Relaxed structures from a DFT study of the aqueous oxidation of the Si-H bond of Si(GeH3)F2-H (a cluster model of SiGe) by peracetic acid; 3 further explicit waters, multistep oxidation

They can include metastable forms and fragments. Learned potentials proposed many of the starting structures.

The reactants' complex (2 C, 2 F, 1 Ge, 14 H, 6 O and 1 Si atoms, singlet), relaxed in B3LYP-D4 in a continuum of water:
26
pbc="F F F"
F 1.322 3.565 1.421
Si 0.152 2.546 0.894
F -1.18 3.297 1.447
Ge 0.543 0.499 2.058
H 0.215 2.691 -0.566
O -0.59 -0.132 -2.227
O 0.756 0.265 -1.956
C 1.535 -0.747 -1.516
C 2.916 -0.247 -1.221
O 1.141 -1.886 -1.366
O -2.678 -1.153 1.116
O -1.325 -2.93 -0.469
O -1.783 1.003 -0.189
H 1.921 0.568 2.744
H 0.499 -0.711 1.121
H -0.547 0.342 3.134
H -1.082 0.314 -1.462
H 3.115 0.719 -1.701
H 2.996 -0.128 -0.128
H 3.647 -1.001 -1.542
H -2.19 -1.831 0.583
H -2.277 -1.19 1.999
H -1.872 -3.182 -1.229
H -0.534 -2.5 -0.859
H -2.172 0.256 0.347
H -2.528 1.573 -0.434

The products' complex (2 C, 2 F, 1 Ge, 14 H, 6 O and 1 Si atoms, singlet), relaxed in B3LYP-D4 in a continuum of water:
26
pbc="F F F"
F -0.841 2.354 0.738
Si -2.004 1.228 0.774
F -3.147 1.957 1.657
Ge -2.786 0.776 -1.429
H -1.183 -0.887 1.222
O -1.482 -0.018 1.661
O 0.465 -0.258 -1.28
C 1.276 0.667 -1.313
C 1.527 1.484 -2.547
O 1.974 1.052 -0.264
O 1.43 0.026 2.064
O 1.645 -2.756 2.104
O -0.544 -2.118 0.464
H -1.942 1.566 -2.44
H -4.258 1.215 -1.53
H -2.678 -0.73 -1.707
H 0.463 0.118 2.155
H 1.2 0.938 -3.441
H 2.585 1.766 -2.624
H 0.936 2.412 -2.462
H 1.584 -0.945 2.116
H 1.729 0.56 0.595
H 2.406 -3.181 1.676
H 1.547 -3.208 2.957
H -0.072 -1.554 -0.191
H 0.169 -2.462 1.045

An intermediate (2 C, 2 F, 1 Ge, 14 H, 6 O and 1 Si atoms, singlet), relaxed in B3LYP-D4 in a continuum of water:
26
pbc="F F F"
F -1.884 -0.036 -1.631
Si -0.542 -0.755 -2.31
F -1.442 -1.213 -3.685
Ge -0.174 -3.022 -1.623
H 0.35 0.129 -3.1
O 0.516 -0.062 -0.92
O 0.108 -0.572 0.366
C 1.152 -0.793 1.196
C 0.662 -1.293 2.523
O 2.307 -0.583 0.893
O -2.051 2.672 -0.883
O 0.453 2.447 -0.368
O 0.935 2.561 2.163
H -1.376 -3.549 -0.804
H 1.087 -3.215 -0.753
H -0.036 -3.954 -2.849
H -2.622 2.826 -0.114
H 0.778 -0.478 3.256
H -0.391 -1.6 2.485
H 1.297 -2.132 2.84
H -2.199 1.738 -1.133
H -0.544 2.638 -0.514
H 0.559 1.465 -0.639
H 0.645 2.497 0.637
H 1.886 2.474 2.342
H 0.526 1.81 2.624
